Relaxed structures from a DFT study of a free-standing (111) film of 5 cation layers cut from monoclinic (P21/c) HfO2; with 4 × (O added as a peroxide) on each face per 49 Å² cell

They can include metastable forms, forms that only their symmetry keeps from distorting, and reference structures, such as a clean host or a free molecule. Many lattices were held, and may come from another functional. Learned potentials proposed many of the starting structures, and made any amorphous part.

A film (20 Hf and 48 O atoms), relaxed in r2SCAN+rVV10:
68
Lattice="7.2621 0 0 -3.1046 6.6914 0 0 0 28.9" pbc="T T F"
O 0.714 4.872 7.02
O 3.442 1.26 7.363
O 4.255 5.393 7.507
O -1.7 5.934 7.812
O -0.241 1.3 7.882
O 1.73 5.436 7.915
O -1.047 2.527 8.069
O 3.553 2.199 8.507
Hf 5.126 0.783 8.71
Hf 1.707 1.106 8.69
Hf -0.23 4.541 8.79
Hf 3.271 4.333 8.97
O 1.329 3.168 9.251
O 5.194 4.24 9.601
O 0.074 6.546 9.654
O 2.984 6.061 9.934
O 5.398 1.652 10.536
O 1.096 0.967 10.667
O 3.246 3.478 10.944
O -0.095 4.343 11.119
Hf 1.4 2.927 11.53
Hf 5.248 3.423 11.499
Hf 6.486 0.261 11.735
Hf -0.462 6.419 11.745
O -2.361 5.515 12.159
O 1.51 6.457 12.312
O -0.455 2.18 12.569
O 2.419 1.494 12.752
O 1.788 3.907 13.287
O 4.66 3.254 13.533
O -0.421 5.624 13.748
O 3.443 6.636 13.945
Hf 1.555 5.656 14.284
Hf -2.301 5.204 14.393
Hf 2.803 2.494 14.507
Hf 6.208 2.042 14.615
O 4.321 1.062 14.955
O 0.922 2.075 15.152
O 3.104 4.444 15.367
O -1.286 3.791 15.613
O -1.916 6.205 16.147
O 0.957 5.518 16.331
O 6.255 1.241 16.587
O 2.863 2.183 16.741
Hf 4.383 0.746 17.164
Hf 0.964 1.279 17.154
Hf 2.516 4.276 17.401
Hf -0.898 4.771 17.37
O 0.597 3.356 17.781
O 4.517 4.221 17.956
O 2.511 0.04 18.233
O 2.365 6.046 18.364
O 4.781 1.638 18.965
O 0.428 1.152 19.245
O 2.57 3.458 19.299
O -0.827 4.531 19.649
Hf 4.493 3.366 19.929
Hf 0.732 3.158 20.11
Hf 5.743 0.224 20.19
Hf -1.206 6.593 20.209
O 4.211 5.5 20.393
O 1.549 5.172 20.831
O 6.035 2.262 20.984
O 0.743 6.398 21.018
O 2.202 1.764 21.088
O 3.509 2.306 21.392
O -2.941 6.44 21.537
O -0.213 2.827 21.88

A film (20 Hf and 48 O atoms), relaxed in r2SCAN+rVV10:
68
Lattice="7.2621 0 0 -3.1046 6.6914 0 0 0 28.9" pbc="T T F"
O 2.594 0.158 7.017
O 2.994 2.69 7.418
O 2.876 5.712 7.396
O -1.355 5.85 7.706
O 1.561 5.285 7.905
O -0.138 1.334 7.958
O -0.952 2.557 8.028
Hf 1.843 1.12 8.608
O 3.687 2.141 8.612
Hf 5.271 0.63 8.683
Hf -0.25 4.51 8.942
Hf 3.151 4.189 8.98
O 1.324 3.159 9.399
O 5.133 4.308 9.517
O 0.157 6.538 9.718
O 2.975 5.975 9.98
O 5.511 1.656 10.461
O 1.119 0.918 10.688
O 3.244 3.429 10.987
O -0.156 4.322 11.092
Hf 5.208 3.39 11.492
Hf 1.373 2.867 11.565
Hf 6.511 0.239 11.73
Hf -0.467 6.424 11.755
O -2.363 5.475 12.165
O 1.512 6.488 12.322
O -0.465 2.174 12.575
O 2.399 1.473 12.793
O 1.781 3.901 13.292
O 4.658 3.228 13.524
O -0.415 5.598 13.748
O 3.455 6.627 13.945
Hf 1.557 5.653 14.282
Hf -2.297 5.186 14.391
Hf 2.801 2.491 14.527
Hf 6.207 2.025 14.62
O 4.318 1.053 14.966
O 0.917 2.077 15.165
O 3.109 4.439 15.371
O -1.301 3.772 15.619
O -1.906 6.198 16.141
O 0.957 5.505 16.333
O 6.255 1.218 16.591
O 2.862 2.177 16.748
Hf 4.38 0.733 17.17
Hf 0.962 1.267 17.159
Hf 2.512 4.268 17.405
Hf -0.9 4.761 17.37
O 0.593 3.345 17.786
O 4.514 4.22 17.961
O 2.508 0.03 18.236
O 2.355 6.035 18.373
O 4.781 1.631 18.967
O 0.425 1.141 19.249
O 2.567 3.449 19.303
O -0.83 4.522 19.652
Hf 4.491 3.358 19.932
Hf 0.729 3.149 20.113
Hf 5.739 0.215 20.196
Hf -1.209 6.582 20.214
O 4.207 5.49 20.4
O 1.546 5.162 20.839
O 6.031 2.254 20.989
O 0.74 6.388 21.022
O 2.2 1.755 21.091
O 3.508 2.294 21.393
O -2.944 6.432 21.543
O -0.214 2.816 21.883

A film (20 Hf and 48 O atoms), relaxed in r2SCAN+rVV10:
68
Lattice="7.2621 0 0 -3.1046 6.6914 0 0 0 28.8" pbc="T T F"
O 0.71 4.881 7.002
O 3.44 1.265 7.345
O 4.251 5.401 7.491
O -1.703 5.94 7.794
O -0.243 1.307 7.864
O 1.728 5.443 7.895
O -1.049 2.532 8.051
O 3.551 2.204 8.49
Hf 5.124 0.789 8.692
Hf 1.705 1.112 8.673
Hf -0.233 4.547 8.772
Hf 3.268 4.338 8.952
O 1.327 3.174 9.232
O 5.192 4.245 9.581
O 0.073 6.551 9.636
O 2.981 6.066 9.917
O 5.398 1.657 10.517
O 1.094 0.973 10.649
O 3.244 3.483 10.926
O -0.098 4.348 11.1
Hf 1.397 2.934 11.513
Hf 5.246 3.427 11.478
Hf 6.483 0.266 11.718
Hf -0.462 6.425 11.727
O -2.362 5.52 12.139
O 1.508 6.465 12.296
O -0.458 2.185 12.55
O 2.415 1.499 12.733
O 1.785 3.913 13.27
O 4.657 3.257 13.511
O -0.421 5.629 13.729
O 3.442 6.64 13.928
Hf 1.553 5.664 14.274
Hf -2.301 5.205 14.367
Hf 2.801 2.5 14.486
Hf 6.201 2.046 14.595
O 4.319 1.068 14.933
O 0.917 2.077 15.132
O 3.113 4.448 15.345
O -1.282 3.794 15.594
O -1.928 6.205 16.122
O 0.962 5.527 16.316
O 6.244 1.251 16.578
O 2.863 2.193 16.709
Hf 0.959 1.278 17.118
Hf 4.374 0.757 17.158
Hf -0.897 4.791 17.35
Hf 2.582 4.276 17.388
O 0.626 3.36 17.786
O 4.543 4.23 17.965
O 2.479 0.076 18.199
O 2.334 6.036 18.356
O 4.735 1.615 18.981
O 0.377 1.164 19.205
O 2.598 3.443 19.277
O -0.762 4.583 19.558
Hf 0.742 3.212 19.954
Hf 4.517 3.321 20.051
Hf 5.724 0.212 20.159
Hf -1.233 6.601 20.179
O 4.201 5.486 20.28
O 1.523 5.171 20.842
O -0.966 2.293 20.964
O 0.725 6.412 20.996
O 2.054 1.799 21.067
O 3.356 2.345 21.463
O -2.952 6.365 21.475
O 5.652 3.336 21.798
